Relaxed structures: I4/mcm Hf2Si(001) on P63/mmc TiSe(10-10)

1 cell of Hf2Si(001) on 2 of TiSe(10-10), with [010] along [0001]; the film is strained by +4.5% and +3.3% in the plane and −1.9% along its normal. The learned potential PET-MAD placed the film on the substrate, for up to three pairs of terminations. DFT then relaxed up to 6 Å on each side of the interface, with the rest of the substrate held and the rest of the film rigid, and the same atoms of each slab alone.

The interface (20 Hf, 16 Se, 10 Si and 16 Ti atoms), relaxed in r2SCAN+rVV10:
62
Lattice="0 6.7532 0 -6.8294 0 0 0 0 38.4" pbc="T T F"
Se -3.416 1.687 7.45
Se -0.001 1.687 7.45
Ti -5.125 0.195 8.732
Ti -1.71 0.195 8.732
Ti -5.123 3.178 8.73
Ti -1.709 3.178 8.73
Se -3.416 5.065 9.315
Se -0.001 5.065 9.315
Se -5.126 1.69 10.641
Se -1.712 1.69 10.641
Ti -3.418 3.418 11.437
Ti -0.003 3.418 11.437
Ti -3.418 6.711 11.434
Ti -0.003 6.711 11.434
Se -5.124 5.067 12.444
Se -1.709 5.067 12.444
Se -3.424 1.544 13.481
Se -0.01 1.834 13.481
Ti -2.003 3.4 14.409
Ti -5.418 6.732 14.411
Ti -1.466 0.031 14.569
Ti -4.881 3.348 14.568
Se -0.01 4.862 15.443
Se -3.425 5.27 15.443
Se -5.044 1.503 16.505
Se -1.63 1.877 16.505
Ti -3.617 3.396 17.241
Ti -0.202 6.737 17.24
Ti -2.927 0.023 17.64
Ti -6.342 3.358 17.642
Se -1.677 4.627 18.246
Se -5.092 5.508 18.246
Hf -4.96 1.222 19.672
Hf -1.546 2.16 19.672
Hf -3.719 4.347 20.081
Hf -0.304 5.789 20.08
Si -2.721 0.029 20.993
Si -6.136 3.353 20.993
Hf -0.333 1.092 22.351
Hf -3.747 2.291 22.351
Hf -1.603 4.4 22.391
Hf -5.018 5.736 22.391
Si -2.67 0.011 23.612
Si -6.085 3.372 23.612
Hf -5.025 1.054 24.876
Hf -1.61 2.329 24.877
Hf -3.749 4.432 24.877
Hf -0.334 5.705 24.877
Si -2.68 0.004 26.141
Si -6.094 3.38 26.141
Hf -0.329 1.047 27.426
Hf -3.745 2.336 27.423
Hf -1.618 4.425 27.428
Hf -5.032 5.712 27.425
Si -2.682 0.004 28.659
Si -6.094 3.38 28.659
Hf -4.939 1.14 29.958
Hf -1.526 2.248 29.956
Hf -3.838 4.514 29.957
Hf -0.42 5.626 29.952
Si -2.678 0.006 31.061
Si -6.096 3.383 31.06

The strained slab of I4/mcm Hf2Si(001) alone (20 Hf and 10 Si atoms), relaxed in r2SCAN+rVV10:
30
Lattice="0 6.7532 0 -6.8294 0 0 0 0 25.6" pbc="T T F"
Hf -5.012 1.056 7.251
Hf -1.599 2.333 7.251
Hf -3.729 4.431 7.251
Hf -0.313 5.711 7.251
Si -2.663 0.006 8.279
Si -6.078 3.383 8.279
Hf -0.316 1.058 9.608
Hf -3.731 2.331 9.608
Hf -1.596 4.434 9.608
Hf -5.011 5.708 9.607
Si -2.663 0.006 10.921
Si -6.078 3.383 10.921
Hf -5.009 1.057 12.176
Hf -1.594 2.332 12.177
Hf -3.733 4.435 12.177
Hf -0.318 5.708 12.177
Si -2.664 0.006 13.441
Si -6.078 3.382 13.441
Hf -0.312 1.05 14.726
Hf -3.729 2.339 14.723
Hf -1.602 4.428 14.728
Hf -5.016 5.715 14.725
Si -2.666 0.007 15.959
Si -6.078 3.383 15.959
Hf -4.923 1.143 17.258
Hf -1.51 2.25 17.256
Hf -3.822 4.517 17.257
Hf -0.404 5.629 17.252
Si -2.662 0.009 18.361
Si -6.08 3.386 18.36

The interface (20 Hf, 16 Se, 10 Si and 16 Ti atoms), relaxed in r2SCAN+rVV10:
62
Lattice="0 6.7532 0 -6.8294 0 0 0 0 38.4" pbc="T T F"
Se -3.416 1.687 7.153
Se -0.001 1.687 7.153
Ti -5.125 0.195 8.434
Ti -1.71 0.195 8.434
Ti -5.123 3.178 8.432
Ti -1.709 3.178 8.432
Se -3.416 5.065 9.018
Se -0.001 5.065 9.018
Se -5.126 1.69 10.344
Se -1.712 1.69 10.344
Ti -3.418 3.418 11.14
Ti -0.003 3.418 11.14
Ti -3.418 6.711 11.137
Ti -0.003 6.711 11.137
Se -5.124 5.067 12.146
Se -1.709 5.067 12.146
Se -3.431 1.586 13.167
Se -0.007 1.827 13.181
Ti -1.965 3.402 14.141
Ti -5.388 6.727 14.092
Ti -1.495 0.027 14.227
Ti -4.925 3.344 14.339
Se -0.025 4.938 15.174
Se -3.407 5.254 15.197
Se -1.667 1.819 16.114
Se -5.058 1.449 16.188
Ti -3.646 3.367 16.951
Ti -0.172 6.684 17.121
Ti -6.527 3.262 17.165
Ti -3.014 0.198 17.52
Se -5.075 5.269 18.139
Se -1.744 4.708 18.201
Si -0.672 1.641 18.969
Hf -5.163 0.601 20.038
Hf -2.937 2.746 20.114
Hf -6.477 4.03 20.096
Hf -1.785 6.288 20.268
Si -0.627 1.741 21.385
Si -4.08 5.09 21.355
Hf -3.037 0.712 22.647
Hf -5.148 2.786 22.59
Hf -1.733 4.042 22.622
Hf -6.415 6.144 22.61
Si -0.648 1.728 23.906
Si -4.08 5.098 23.876
Hf -3.006 2.78 25.149
Hf -6.421 4.055 25.149
Hf -1.731 6.158 25.15
Hf -5.145 0.678 25.15
Si -0.658 1.729 26.387
Si -4.074 5.106 26.446
Hf -3.022 0.676 27.707
Hf -5.129 2.783 27.706
Hf -1.731 4.072 27.704
Hf -6.419 6.143 27.71
Si -0.662 1.729 28.888
Si -4.075 5.107 29.066
Hf -5.259 0.693 30.12
Hf -2.889 2.775 30.123
Hf -6.431 3.943 30.119
Hf -1.728 6.27 30.124
Si -0.658 1.732 31.326

The strained slab of I4/mcm Hf2Si(001) alone (20 Hf and 10 Si atoms), relaxed in r2SCAN+rVV10:
30
Lattice="0 6.7532 0 -6.8294 0 0 0 0 25.6" pbc="T T F"
Si -0.659 1.715 6.63
Hf -5.22 0.677 7.827
Hf -2.927 2.754 7.827
Hf -6.428 3.964 7.829
Hf -1.719 6.218 7.829
Si -4.074 5.092 8.855
Si -0.659 1.715 9.033
Hf -3.008 0.659 10.237
Hf -5.138 2.771 10.237
Hf -1.731 4.043 10.236
Hf -6.416 6.14 10.236
Si -4.074 5.092 11.545
Si -0.659 1.715 11.559
Hf -5.143 0.663 12.799
Hf -3.004 2.766 12.798
Hf -6.419 4.04 12.798
Hf -1.729 6.143 12.799
Si -0.656 1.715 14.036
Si -4.072 5.092 14.095
Hf -3.02 0.661 15.356
Hf -5.127 2.768 15.355
Hf -1.729 4.057 15.353
Hf -6.417 6.128 15.359
Si -0.66 1.714 16.537
Si -4.073 5.092 16.715
Hf -5.257 0.678 17.769
Hf -2.887 2.76 17.771
Hf -6.429 3.929 17.768
Hf -1.726 6.255 17.773
Si -0.656 1.717 18.975

The interface (20 Hf, 16 Se, 10 Si and 16 Ti atoms), relaxed in r2SCAN+rVV10:
62
Lattice="0 6.7532 0 -6.8294 0 0 0 0 38.4" pbc="T T F"
Se -3.416 1.687 7.686
Se -0.001 1.687 7.686
Ti -5.125 0.195 8.967
Ti -1.71 0.195 8.967
Ti -5.123 3.178 8.965
Ti -1.709 3.178 8.965
Se -3.416 5.065 9.551
Se -0.001 5.065 9.551
Se -5.126 1.69 10.876
Se -1.712 1.69 10.876
Ti -3.418 3.418 11.672
Ti -0.003 3.418 11.672
Ti -3.418 6.711 11.669
Ti -0.003 6.711 11.669
Se -5.124 5.067 12.679
Se -1.709 5.067 12.679
Se -3.421 1.524 13.722
Se -0.005 1.801 13.686
Ti -1.98 3.405 14.616
Ti -4.869 3.358 14.722
Ti -5.422 6.731 14.713
Ti -1.451 6.728 14.806
Se -6.811 4.84 15.82
Se -3.431 5.208 15.775
Se -1.645 1.844 16.589
Se -5.105 1.674 16.694
Ti -3.424 3.345 17.512
Ti -0.2 6.746 17.551
Ti -3.02 0.12 17.764
Ti -6.826 2.972 18.291
Se -1.751 4.832 18.761
Se -5.143 6.432 19.085
Si -1.352 0.937 19.593
Si -4.782 3.694 19.616
Hf -2.374 2.992 20.821
Hf -0.046 5.116 20.812
Hf -5.802 1.602 20.86
Hf -3.382 6.161 20.874
Si -1.227 0.623 22.076
Si -4.67 3.956 22.089
Hf -3.569 1.652 23.339
Hf -0.157 2.927 23.354
Hf -2.277 5.023 23.372
Hf -5.69 6.309 23.364
Si -1.219 0.607 24.636
Si -4.637 3.978 24.631
Hf -5.706 1.657 25.873
Hf -2.291 2.93 25.874
Hf -0.152 5.033 25.873
Hf -3.567 6.307 25.873
Si -1.219 0.605 27.154
Si -4.633 3.982 27.154
Hf -3.567 1.657 28.438
Hf -0.152 2.931 28.437
Hf -2.291 5.034 28.437
Hf -5.705 6.309 28.436
Si -1.22 0.605 29.693
Si -4.636 3.981 29.694
Hf -5.732 1.68 30.805
Hf -2.314 2.911 30.803
Hf -0.127 5.057 30.807
Hf -3.543 6.283 30.805

The strained slab of I4/mcm Hf2Si(001) alone (20 Hf and 10 Si atoms), relaxed in r2SCAN+rVV10:
30
Lattice="0 6.7532 0 -6.8294 0 0 0 0 25.6" pbc="T T F"
Si -1.212 0.646 7.259
Si -4.627 4.022 7.259
Hf -5.775 1.772 8.385
Hf -2.361 2.896 8.385
Hf -0.063 5.149 8.385
Hf -3.477 6.272 8.385
Si -1.212 0.646 9.646
Si -4.626 4.022 9.646
Hf -3.563 1.691 10.878
Hf -0.148 2.976 10.877
Hf -2.275 5.068 10.878
Hf -5.689 6.353 10.877
Si -1.212 0.645 12.189
Si -4.626 4.022 12.189
Hf -5.696 1.697 13.419
Hf -2.281 2.97 13.42
Hf -0.142 5.072 13.419
Hf -3.557 6.347 13.419
Si -1.21 0.644 14.7
Si -4.624 4.022 14.7
Hf -3.558 1.697 15.984
Hf -0.143 2.971 15.983
Hf -2.282 5.073 15.983
Hf -5.695 6.348 15.982
Si -1.211 0.645 17.239
Si -4.627 4.021 17.24
Hf -2.305 2.95 18.349
Hf -5.723 1.72 18.351
Hf -0.118 5.097 18.353
Hf -3.533 6.323 18.351
